Relaxed structures: amorphous SiO2/HfO2 with an oxide layer of 75% Nd and 25% Ge

Each slab has the added oxide between SiO2 below and HfO2 above. Learned potentials melted, quenched and relaxed it. DFT then relaxed only its middle, for up to 12 steps.

A slab (Ge2Hf24Nd6O109Si24), relaxed in r2SCAN:
165
Lattice="10.5 0 0 0 10.5 0 0 0 30" pbc="T T F"
O 4.485 0.013 5.034
O 4.401 7.62 5.097
O 4.502 2.638 5.581
Si 3.951 9.093 5.633
O 2.312 8.982 5.674
O 3.802 5.15 5.776
Si 5.057 1.201 6.031
O 6.688 1.162 6.196
O 2.048 3.235 6.409
Si 3.596 3.694 6.425
Si 4.222 6.594 6.378
O 0.42 6.954 6.811
Si 1.615 8.083 6.884
O 10.227 4.294 7.034
O 8.996 0.065 7.083
O 5.656 6.439 7.12
O 4.698 9.013 7.097
O 8.428 6.353 7.31
O 2.917 7.122 7.292
Si 7.608 0.792 7.512
O 4.47 0.941 7.548
Si 0.862 3.185 7.509
Si 9.959 5.845 7.55
O 0.477 1.61 7.692
O 0.916 9.347 7.684
Si 10.395 0.1 7.945
O 4.059 3.789 7.972
Si 6.963 6.134 8.012
Si 5.059 10.08 8.245
O 6.933 4.547 8.303
O 8.03 2.126 8.384
O 6.671 10.283 8.411
O 1.39 3.783 8.935
Si 7.137 3.223 9.172
O 10.22 5.76 9.156
O 6.892 7.046 9.328
Si 4.174 3.038 9.39
O 10.076 10.45 9.546
O 3.179 1.797 9.648
O 5.726 2.522 9.572
O 4.49 9.988 9.739
Si 0.705 4.813 10.038
O 2.029 9.957 10.234
Si 3.314 0.396 10.462
O 7.892 3.615 10.528
O 3.933 4.169 10.493
Si 0.5 9.644 10.634
O 1.679 5.784 10.883
Si 6.614 7.211 10.906
O 0.049 8.163 10.928
O 10.387 3.915 11.152
O 5.249 6.351 11.27
O 6.591 8.742 11.339
Si 8.991 3.275 11.635
Si 4.539 4.931 11.757
O 7.789 6.489 11.815
O 9.015 1.665 11.868
O 3.686 0.718 11.979
O 0.465 10.365 12.169
Nd 6.314 0.136 12.402
Si 2.085 6.235 12.411
O 5.686 4.144 12.539
O 2.88 7.696 12.564
O 3.304 5.213 12.785
Si 9.687 0.611 12.937
Nd 9.527 7.769 12.918
O 8.421 3.841 13.063
O 8.579 9.97 13.188
Hf 6.878 5.524 13.417
O 0.802 6.203 13.386
O 4.829 9.571 13.546
Ge 4.167 7.986 13.808
Nd 2.367 0.049 13.928
O 5.549 6.915 14.015
O 10.493 1.302 14.116
O 8.462 6.476 14.49
O 7.345 1.731 14.601
Si 8.018 3.206 14.621
O 6.991 4.364 15.062
O 3.104 8.564 15.097
O 2.25 1.993 15.265
O 9.415 3.343 15.407
Nd 0.015 5.52 15.747
O 4.373 3.944 15.827
O 0.002 7.768 15.855
O 0.873 10.204 15.923
O 4.784 1.054 16.041
Hf 0.199 1.786 16.172
Ge 3.671 2.375 16.174
O 6.441 9.391 16.227
Nd 7.143 7.188 16.314
Hf 6.867 0.823 16.51
O 2.402 5.501 16.568
O 4.943 6.577 16.582
Si 4.009 5.289 16.708
O 8.934 1.073 16.837
Si 0.513 8.917 16.869
O 0.578 3.568 17.241
Nd 4.14 9.008 17.197
O 8.681 5.629 17.498
O 6.68 2.767 17.663
O 3.238 2.425 17.933
O 1.814 8.683 17.885
O 9.709 8.996 17.962
O 0.696 1.014 18.109
O 4.078 4.8 18.287
O 7.257 0.264 18.424
Hf 1.805 4.613 18.421
O 0.635 6.24 18.464
Hf 8.142 4.059 18.708
O 7.094 7.322 18.736
Hf 9.264 0.426 18.848
O 4.657 10.494 18.822
Hf 5.143 3.058 18.931
O 3.99 7.546 19.027
Hf 9.165 7.132 19.155
Hf 2.05 1.476 19.489
O 6.395 4.644 19.519
O 8.936 2.415 19.707
Hf 1.992 7.478 19.666
Hf 5.532 6.687 19.898
O 1.14 3.239 20.059
O 9.151 5.248 20.07
Hf 6.156 10.338 20.089
O 2.477 5.516 20.163
O 5.974 1.915 20.35
O 0.094 8.003 20.393
O 8.35 9.994 20.415
O 3.644 2.97 20.486
O 0.38 0.721 20.66
O 2.958 0.422 20.896
O 5.904 8.423 20.914
O 8.323 7.382 21.166
O 2.658 7.875 21.469
Hf 9.877 2.28 21.59
Hf 2.185 4.147 21.681
O 5.413 6.104 21.928
Hf 9.436 9.212 21.985
Hf 4.8 2.241 22.059
Hf 9.515 5.88 22.067
O 5.594 0.25 22.167
O 1.049 5.62 22.312
Hf 1.953 0.529 22.547
O 9.143 3.954 22.593
Hf 6.815 7.572 22.628
O 9.101 0.786 22.689
O 1.2 2.457 22.719
O 3.834 4.081 22.821
O 6.622 2.661 22.885
O 0.667 9.584 22.85
O 10.081 7.495 23.098
Hf 1.672 7.653 23.102
O 7.757 9.252 23.246
O 7.878 5.994 23.334
O 3.669 1.272 23.371
Hf 7.391 0.91 23.805
Hf 4.476 5.794 23.844
O 2.789 9.385 23.802
Hf 4.709 9.837 23.784
Hf 7.515 4.037 24.019
O 5.274 7.865 23.954
O 2.722 6.526 24.346
O 5.861 4.795 24.818
O 8.113 2.381 24.924
O 5.949 0.218 24.975

A slab (Ge2Hf24Nd6O109Si24), relaxed in r2SCAN:
165
Lattice="10.5 0 0 0 10.5 0 0 0 30" pbc="T T F"
O 0.985 2.749 5.497
O 1.237 5.369 5.623
O 4.037 5.784 5.694
O 2.299 7.861 5.848
O 2.121 0.061 5.87
O 10.129 0.573 5.871
O 9.185 4.072 6.079
Si 1.067 1.28 6.206
Si 0.334 4.105 6.194
O 6.572 4.59 6.182
Si 2.515 6.272 6.171
O 6.233 7.219 6.242
O 8.583 8.67 6.176
O 7.373 2.01 6.258
Si 5.492 5.781 6.508
Si 7.741 3.559 6.71
Si 1.964 9.177 6.745
O 6.373 9.893 6.715
Si 9.562 9.841 6.784
Si 7.108 8.425 6.875
Si 7.122 0.737 7.274
O 0.416 9.106 7.296
O 8.574 0.166 7.801
O 1.441 1.63 7.775
O 0.587 4.054 7.794
O 2.531 6.176 7.789
O 5.068 5.57 8.069
O 2.905 9.26 8.072
O 3.155 3.699 8.339
O 7.752 3.458 8.366
O 7.347 8.009 8.434
O 6.284 1.317 8.53
Si 1.657 3.068 8.511
Si 3.575 5.255 8.623
O 4.089 0.589 9.247
Si 3.225 9.781 9.549
O 9.681 8.315 9.721
Si 5.276 1.496 9.819
Si 8.077 8.438 9.818
Si 7.178 3.645 9.878
O 1.167 2.849 10.011
O 5.617 3.117 10.023
O 3.515 5.735 10.163
O 7.025 5.168 10.345
O 1.556 7.553 10.273
O 3.913 8.497 10.402
O 7.769 9.925 10.367
O 2.004 10.329 10.435
Si 3 7.166 10.853
O 7.584 7.494 11.002
Si 0.185 8.063 10.963
O 3.529 2.351 11.146
O 8.048 2.946 11.098
O 5.768 0.759 11.181
Si 1.967 2.596 11.389
Si 7.088 6.129 11.657
Si 7.024 10.406 11.711
O 10.205 6.829 11.852
O 0.315 9.343 11.976
Si 1.615 10.344 12.028
O 1.871 3.978 12.233
Nd 4.275 4.322 12.167
O 1.218 1.436 12.321
O 5.682 6.242 12.4
O 3.114 6.834 12.399
Si 7.677 2.509 12.633
O 7.949 0.892 12.66
O 6.596 9.222 12.695
O 8.176 5.579 12.753
O 6.153 2.904 13.006
O 2.759 9.862 13.013
Si 9.51 6.402 13.228
Nd 4.521 8.442 13.294
O 8.619 3.041 13.94
O 0.058 5.521 14.1
O 3.584 3.314 14.233
O 9.086 7.607 14.238
Nd 1.297 3.612 14.387
O 5.754 0.409 14.792
Hf 5.157 2.25 14.848
Nd 7.48 9.338 14.885
O 5.704 7.788 15.18
Si 8.049 3.648 15.362
O 6.444 3.774 15.42
O 8.494 5.085 15.903
O 9.283 10.345 16.018
Nd 10.231 6.711 16.136
Nd 6.391 6.061 16.304
O 0.788 2.143 16.36
O 1.294 4.785 16.536
Ge 9.798 1.299 16.646
O 8.48 2.564 16.56
O 4.654 2.329 16.768
O 8.033 7.724 16.94
O 1.304 8.123 17.005
Hf 1.383 3.495 17.944
O 6.509 4.109 18.446
O 3.289 4.225 18.373
O 9.743 1.438 18.453
O 9.877 4.137 18.47
Hf 4.7 2.73 18.596
O 6.144 6.732 18.622
O 6.601 1.553 18.655
O 2.797 1.755 18.66
O 3.343 6.816 18.655
Hf 8.188 2.973 18.801
O 9.985 7.037 18.792
Hf 1.573 7.998 18.834
Hf 7.999 7.937 18.878
Ge 4.715 7.872 19.256
O 6.077 9.058 19.309
O 3.439 9.147 19.404
O 1.011 9.768 19.617
O 8.457 9.678 19.766
O 1.304 4.332 19.956
Hf 6.623 0.325 20.142
Hf 2.776 0.467 20.097
Hf 3.069 5.308 20.108
Hf 10.047 5.441 20.086
Hf 10.015 0.442 20.18
Hf 6.447 5.294 20.179
O 4.77 4.19 20.441
O 8.235 4.285 20.37
O 4.727 1.223 20.492
O 8.259 1.622 20.629
O 1.328 6.755 20.61
O 8.088 6.781 20.579
O 1.147 1.552 20.735
O 4.78 6.834 20.716
O 2.97 0.344 22.296
O 6.479 0.347 22.293
O 9.98 0.346 22.289
O 2.968 5.595 22.297
O 6.477 5.6 22.293
O 9.975 5.6 22.3
O 2.973 2.868 22.495
O 6.476 2.872 22.485
O 9.974 2.874 22.487
O 2.983 8.121 22.492
O 6.482 8.124 22.484
O 9.985 8.121 22.492
Hf 1.222 1.754 22.778
Hf 4.726 1.756 22.781
Hf 8.227 1.756 22.774
Hf 1.232 7.004 22.786
Hf 4.732 7.007 22.779
Hf 8.232 7.007 22.78
Hf 2.974 4.339 23.881
Hf 6.477 4.341 23.875
Hf 9.974 4.34 23.88
Hf 2.983 9.589 23.881
Hf 6.485 9.589 23.876
Hf 9.985 9.592 23.876
O 1.226 0.378 24.25
O 4.729 0.38 24.249
O 8.236 0.38 24.244
O 4.724 5.631 24.247
O 1.22 3.187 24.307
O 4.728 3.191 24.306
O 8.224 3.19 24.303
O 1.226 5.629 24.257
O 8.223 5.632 24.253
O 1.237 8.437 24.313
O 4.738 8.439 24.307
O 8.232 8.44 24.305

A slab (Ge2Hf24Nd6O109Si24), relaxed in r2SCAN:
165
Lattice="10.5 0 0 0 10.5 0 0 0 29" pbc="T T F"
O 5.09 1.649 5.093
O 2.459 2.173 5.108
O 3.092 10.142 5.075
O 7.808 2.2 5.358
O 2.63 7.328 5.382
Si 3.602 1.123 5.578
O 6.095 4.151 5.619
O 10.441 2.784 5.673
O 9.418 0.23 5.836
Si 6.279 2.517 5.809
O 2.141 4.635 5.766
O 0.182 6.115 5.828
Si 3.26 8.761 5.925
Si 1.507 3.139 6.005
Si 9.194 1.832 6.134
O 4.846 8.746 6.149
Si 1.749 6.162 6.158
O 8.343 5.433 6.265
O 9.32 8.074 6.392
Si 6.777 5.261 6.61
O 6.265 6.781 6.565
O 7.219 9.412 6.688
Si 9.443 6.507 6.764
Si 8.832 9.543 6.789
Si 6.088 8.315 7.055
O 3.617 1.126 7.209
O 6.202 2.205 7.408
O 2.619 8.9 7.403
O 1.699 2.822 7.6
O 8.988 1.961 7.759
O 1.749 6.509 7.766
O 6.53 4.688 8.109
Si 3.077 2.262 8.236
O 4.138 3.494 8.336
O 9.324 9.931 8.287
O 9.465 6.393 8.396
Si 5.746 3.326 8.486
Si 2.61 7.685 8.478
O 5.972 8.357 8.688
O 3.969 6.852 8.791
Si 9.195 0.9 8.965
O 2.855 1.496 9.621
O 10.474 1.513 9.766
Si 5.158 7.437 9.764
O 1.932 8.359 9.763
Si 9.542 5.605 9.869
O 0.037 4.267 9.995
O 8.034 0.854 10.105
O 6.08 3.345 10.074
O 8.127 4.978 10.228
O 5.816 6.101 10.365
Si 0.02 2.828 10.743
Si 6.626 4.767 10.775
O 4.733 8.401 10.955
O 9.998 6.593 11.077
Si 2.596 1.472 11.194
Si 1.665 8.88 11.227
O 0.056 9.02 11.49
O 1.396 2.513 11.588
O 2.132 10.44 11.638
Si 8.238 1.249 11.671
O 9.178 2.658 11.716
O 3.97 1.939 11.905
O 7.912 7.999 11.98
Si 9.485 7.808 12.079
O 6.767 1.769 12.225
O 2.278 7.897 12.341
O 6.556 4.593 12.352
O 8.829 0.239 12.714
Si 5.263 1.655 12.839
Nd 5.882 8.566 12.858
O 5.051 0.199 13.498
O 9.999 7.871 13.64
Nd 0.411 10.174 13.706
Si 2.686 7.314 13.809
Nd 7.726 3.531 13.901
O 4.28 7.218 14.013
O 5.227 2.604 14.178
O 2.162 5.809 14.223
O 8.937 5.475 14.309
O 10.353 1.629 14.715
O 1.847 8.272 14.855
O 2.487 0.271 15.014
O 7.027 8.029 14.977
Ge 7.675 6.405 15.103
O 6.396 5.226 15.194
Hf 4.148 1.074 15.377
Nd 4.096 5.029 15.398
Nd 0.315 6.568 15.531
O 3.228 2.881 16.011
O 5.083 9.803 15.986
O 7.982 2.553 16.11
O 8.647 10.097 16.087
Hf 9.547 1.285 16.379
O 8.588 6.591 16.636
Hf 6.854 9.322 16.593
O 3.062 6.775 16.925
Nd 2.594 9.215 16.909
O 3.683 0.875 17.503
O 0.659 7.995 17.5
O 0.9 1.037 17.563
O 0.975 4.919 17.644
O 6.383 0.81 17.792
Hf 2.529 2.462 17.855
O 6.176 4.43 17.878
O 6.509 7.77 17.868
Hf 7.34 2.642 18.027
O 3.395 4.368 18.07
Ge 2.504 5.907 18.344
Hf 7.652 5.952 18.297
O 9.026 1.703 18.466
O 8.701 4.191 18.468
O 3.988 9.31 18.914
O 9.274 9.64 19.166
Hf 5 0.622 19.252
Hf 10.431 4.58 19.333
Hf 10.441 8.11 19.322
Hf 10.475 0.724 19.414
O 9.256 6.418 19.42
O 3.9 2.431 19.451
Hf 4.934 4.293 19.471
O 3.944 6.263 19.475
Hf 5.244 7.914 19.479
O 1.008 2.765 19.684
O 1.339 6.191 19.781
O 6.406 2.693 19.875
O 6.436 6.091 19.933
O 1.271 9.657 19.866
O 6.291 9.641 19.966
O 0.028 0.922 21.515
O 5.277 0.917 21.527
O 0.023 4.418 21.515
O 5.273 4.412 21.529
O 0.025 7.919 21.517
O 5.274 7.908 21.528
O 2.557 0.917 21.711
O 7.805 0.915 21.721
O 2.553 4.421 21.713
O 7.8 4.412 21.729
O 2.554 7.919 21.713
O 7.803 7.914 21.724
Hf 1.439 2.668 21.994
Hf 6.689 2.662 22.015
Hf 1.438 6.169 21.997
Hf 6.688 6.163 22.015
Hf 1.44 9.669 21.997
Hf 6.692 9.664 22.011
Hf 4.023 0.915 23.108
Hf 9.281 0.916 23.106
Hf 4.022 4.416 23.109
Hf 9.28 4.413 23.107
Hf 4.022 7.915 23.109
Hf 9.278 7.915 23.107
O 0.076 2.668 23.473
O 2.876 2.668 23.524
O 5.318 2.662 23.488
O 8.133 2.662 23.541
O 0.074 6.166 23.474
O 2.876 6.169 23.528
O 5.319 6.161 23.488
O 8.134 6.166 23.537
O 0.074 9.671 23.472
O 2.875 9.667 23.531
O 5.318 9.665 23.478
O 8.132 9.666 23.537

A slab (Ge2Hf24Nd6O109Si24), relaxed in r2SCAN:
165
Lattice="10.5 0 0 0 10.5 0 0 0 29" pbc="T T F"
O 4.387 8.602 5.051
O 2.157 7.042 5.191
O 7.006 9.18 5.216
O 1.742 9.541 5.269
O 4.971 0.527 5.462
O 9.665 8.575 5.479
Si 2.89 8.423 5.627
Si 5.517 9.542 5.768
O 5.868 2.868 5.906
O 2.182 4.626 5.931
O 10.315 5.756 5.871
O 10.125 0.453 5.999
O 7.888 6.806 5.975
Si 8.16 8.385 6.05
O 8.047 4.34 6.075
Si 0.329 9.527 6.089
O 3.144 2.26 6.214
Si 1.388 6 6.168
Si 4.702 1.822 6.373
O 0.4 2.81 6.389
Si 8.85 5.644 6.54
Si 1.938 3.24 6.694
Si 7.188 3.207 6.798
Si 9.874 1.693 6.971
O 8.286 2.009 6.953
O 3.113 8.473 7.244
O 5.635 9.435 7.381
O 8.072 8.752 7.644
O 0.643 9.047 7.627
O 1.496 6.551 7.7
O 4.987 1.571 7.965
O 8.966 5.626 8.163
Si 1.843 8.073 8.168
O 1.97 3.516 8.279
O 6.578 3.609 8.267
O 10.328 1.296 8.456
Si 6.776 9.222 8.508
Si 5.545 2.666 9.069
O 7.4 10.393 9.401
O 6.51 5.915 9.465
Si 8.138 5.665 9.56
O 5.889 8.386 9.558
O 4.5 3.618 9.829
Si 1.667 3.888 9.848
O 2.128 8.064 9.754
Si 10.328 1.75 10.001
O 0.168 3.339 9.996
O 1.898 5.453 10.149
O 6.244 1.949 10.329
Si 5.69 7.011 10.335
O 8.709 7.008 10.296
Si 7.456 0.942 10.606
O 8.846 1.694 10.618
O 8.347 4.498 10.656
O 4.156 6.695 10.704
O 0.79 0.802 10.831
Si 2.509 6.81 10.758
O 2.398 3.111 11.117
Ge 4.101 3.283 11.537
O 6.505 7.25 11.759
Si 8.192 7.293 11.796
O 7.238 0.364 12.109
O 8.873 8.704 12.129
O 1.891 7.115 12.209
Nd 2.312 0.503 12.327
O 4.326 1.696 12.295
Si 8.774 4.464 12.251
O 10.268 4.157 12.666
O 4.866 4.311 12.695
O 8.389 6.03 12.804
Si 8.218 9.895 13.033
O 7.876 3.367 13.062
O 3.883 7.503 13.735
Si 2.304 7.682 13.732
O 9.34 0.246 13.792
O 1.815 9.248 13.785
Nd 5.983 2.307 13.909
Nd 5.655 6.267 13.912
O 7.147 9.082 13.912
O 1.591 1.705 14.09
Nd 9.885 2.64 14.324
O 1.58 6.981 15.033
O 6.389 4.418 15.312
O 4.215 2.357 15.39
Ge 2.505 2.385 15.456
O 6.458 0.737 15.724
O 1.714 3.949 15.669
O 5.872 7.715 15.727
Nd 0.342 9.86 15.656
Hf 7.063 9.31 15.877
O 8.891 3.799 16.083
O 8.897 8.557 16.07
O 9.674 1.227 16.294
Si 7.518 4.554 16.446
Hf 1.882 5.718 16.596
O 3.864 5.89 16.627
O 2 1.206 16.677
O 7.552 6 17.195
Hf 5.175 7.104 17.498
Nd 5.457 1.898 17.553
O 0.027 6.141 17.576
Hf 9.044 2.229 17.848
O 7.144 3.56 17.774
O 3.842 8.473 17.784
O 0.22 8.843 17.797
Hf 9.076 7.528 17.912
O 7.009 8.564 17.911
O 0.267 3.465 18.023
O 3.512 3.069 18.111
O 7.621 0.912 18.467
Hf 1.721 2.064 18.518
O 2.139 5.55 18.763
O 10.376 1.105 18.953
O 5.161 0.285 19.07
O 5.388 5.746 19.064
O 2.249 0.371 19.39
Hf 0.155 4.907 19.37
Hf 3.749 4.483 19.494
O 8.854 6.03 19.515
Hf 3.693 9.421 19.495
Hf 0.405 9.755 19.526
Hf 6.968 9.827 19.493
Hf 7.205 4.728 19.551
O 8.953 8.821 19.787
O 8.873 3.455 19.863
O 5.532 3.386 19.999
O 1.905 3.4 20.08
O 1.919 8.454 20.058
O 5.455 8.466 20.063
O 0.19 4.531 21.635
O 3.691 4.531 21.637
O 7.193 4.528 21.636
O 0.198 9.782 21.631
O 3.697 9.777 21.632
O 7.192 9.78 21.634
O 0.191 2.005 21.829
O 3.694 2.003 21.823
O 7.189 2.003 21.827
O 7.196 7.25 21.824
O 0.188 7.254 21.83
O 3.691 7.252 21.833
Hf 1.942 3.121 22.115
Hf 5.441 3.122 22.117
Hf 8.94 3.12 22.118
Hf 1.941 8.368 22.115
Hf 5.444 8.368 22.116
Hf 8.941 8.37 22.115
Hf 0.193 0.533 23.216
Hf 3.694 0.533 23.214
Hf 7.19 0.535 23.218
Hf 0.187 5.783 23.221
Hf 3.688 5.782 23.223
Hf 7.192 5.784 23.219
O 1.946 1.679 23.639
O 5.439 1.683 23.645
O 8.939 1.683 23.645
O 1.939 4.487 23.591
O 5.438 4.49 23.592
O 8.939 4.49 23.591
O 1.935 6.929 23.645
O 5.444 6.931 23.643
O 1.946 9.737 23.587
O 5.445 9.74 23.589
O 8.945 9.743 23.583
O 8.937 6.935 23.65

A slab (Ge2Hf24Nd6O109Si24), relaxed in r2SCAN:
165
Lattice="10.5 0 0 0 10.5 0 0 0 29" pbc="T T F"
O 1.002 2.716 5.205
O 2.278 7.878 5.227
O 2.104 0.169 5.268
O 9.487 4.816 5.323
O 1.642 5.239 5.334
O 3.65 2.209 5.471
O 10.461 9.365 5.53
Si 0.465 4.179 5.748
Si 2.14 1.703 5.82
Si 1.547 9.244 5.809
O 4.192 6.049 5.913
Si 2.596 6.413 5.932
O 9.032 7.354 5.913
O 7.857 9.764 5.876
O 6.905 5.936 5.971
O 5.622 3.816 6.069
O 6.033 1.217 6.242
Si 8.516 5.862 6.184
Si 9.152 8.893 6.342
Si 4.952 2.414 6.418
Si 5.515 5.344 6.585
Si 6.982 0.121 6.944
O 0.287 3.91 7.338
O 1.738 9.137 7.413
O 2.01 1.713 7.456
O 2.138 6.531 7.487
O 8.753 5.523 7.748
O 6.092 9.52 7.774
O 8.085 0.843 7.928
O 4.447 2.524 7.969
O 9.304 9.105 7.977
O 5.449 5.414 8.221
O 3.814 0.083 8.336
Si 2.284 7.912 8.309
Si 9.769 4.477 8.438
Si 3.244 1.565 8.498
O 3.886 8.082 8.558
Si 4.805 9.402 8.745
Si 9.029 10.409 8.905
O 8.721 3.309 8.968
O 1.156 7.9 9.453
O 10.294 0.607 9.658
O 0.1 4.884 9.779
Si 5.608 5.325 9.814
O 2.872 1.832 10.044
O 6.295 3.843 10.062
O 8.085 9.973 10.168
Si 7.791 3.359 10.28
O 5.341 9.451 10.257
O 4.097 5.14 10.483
O 6.479 6.421 10.548
Si 0.682 8.07 10.97
O 7.581 1.964 11.092
O 10.456 2.562 11.178
Si 10.249 4.139 11.203
Si 0.245 0.852 11.28
O 8.598 4.367 11.324
Si 7.923 0.416 11.454
O 0.779 9.635 11.461
Si 3.089 1.543 11.637
O 1.885 7.203 11.689
O 9.811 7.545 11.671
Si 5.25 9.696 11.851
O 4.067 0.314 11.968
Ge 4.093 4.607 12.135
O 1.616 1.223 12.242
O 9.358 0.478 12.271
O 3.751 2.874 12.321
O 6.664 10.46 12.346
O 0.497 4.927 12.401
Nd 7.531 6.397 12.558
O 5.074 8.386 12.733
Si 1.485 6.134 12.843
O 5.614 4.783 12.926
O 2.946 5.448 13.175
Nd 6.463 2.755 13.694
Nd 10.209 8.938 13.702
O 8.08 4.601 13.976
O 8.167 8.209 14.045
O 1.171 7.089 14.107
Nd 3.629 7.698 14.393
O 4.865 1.353 14.614
O 3.062 9.919 14.925
Si 4.486 0.068 15.474
Nd 1.92 1.504 15.699
O 6.667 3.217 15.802
O 6.738 6.487 15.753
Hf 7.881 4.833 15.918
O 4.075 6.279 15.925
O 5.52 9.368 15.86
O 9.762 9.572 15.932
O 10.466 2.491 16
Hf 7.965 8.078 16.047
O 9.327 6.568 16.085
O 4.062 0.64 16.985
Hf 5.21 6.393 17.444
O 9.176 4.546 17.544
O 1.125 0.466 17.611
O 2.324 2.68 17.569
Ge 10.373 9.655 17.64
Nd 5.178 2.855 17.769
Hf 0.122 3.055 17.843
O 6.659 4.83 17.767
O 6.591 8.086 17.767
O 1.034 8.197 17.829
O 6.505 0.891 17.937
O 1.113 4.847 17.916
Hf 10.322 6.403 17.887
O 9.062 8.208 17.933
Hf 5.277 9.732 18.126
O 4.089 7.898 18.286
O 4.127 4.989 18.402
O 9.287 0.018 18.762
O 9.008 2.741 19.152
Hf 2.419 1.125 19.296
Hf 7.87 4.505 19.342
Hf 7.817 1.115 19.41
Hf 2.551 4.361 19.352
Hf 2.443 8.257 19.403
O 3.766 10.08 19.41
O 9.12 6.232 19.496
Hf 7.742 7.875 19.474
O 3.741 2.622 19.63
O 1.119 2.773 19.827
O 6.578 2.898 19.814
O 1.646 6.382 19.829
O 6.64 9.689 19.844
O 6.544 6.334 19.869
O 1.288 9.842 19.938
O 2.466 1.073 21.516
O 7.713 1.069 21.504
O 2.47 4.571 21.523
O 7.716 4.576 21.507
O 2.466 8.066 21.516
O 7.715 8.068 21.511
O 5.187 1.062 21.704
O 10.442 1.072 21.706
O 5.192 4.565 21.713
O 10.443 4.569 21.71
O 5.19 8.062 21.71
O 10.441 8.07 21.704
Hf 1.06 2.82 22.005
Hf 6.303 2.814 21.988
Hf 1.061 6.319 22.001
Hf 6.309 6.315 21.998
Hf 1.058 9.819 21.996
Hf 6.304 9.815 21.993
Hf 3.722 1.061 23.101
Hf 8.969 1.069 23.09
Hf 3.725 4.562 23.106
Hf 8.97 4.569 23.093
Hf 3.722 8.061 23.102
Hf 8.973 8.069 23.093
O 2.43 2.814 23.48
O 4.874 2.809 23.523
O 7.678 2.821 23.456
O 10.118 2.818 23.526
O 2.43 6.321 23.478
O 4.874 6.311 23.529
O 7.68 6.32 23.472
O 10.119 6.321 23.519
O 2.431 9.818 23.467
O 4.873 9.811 23.526
O 7.678 9.825 23.462
O 10.119 9.819 23.519
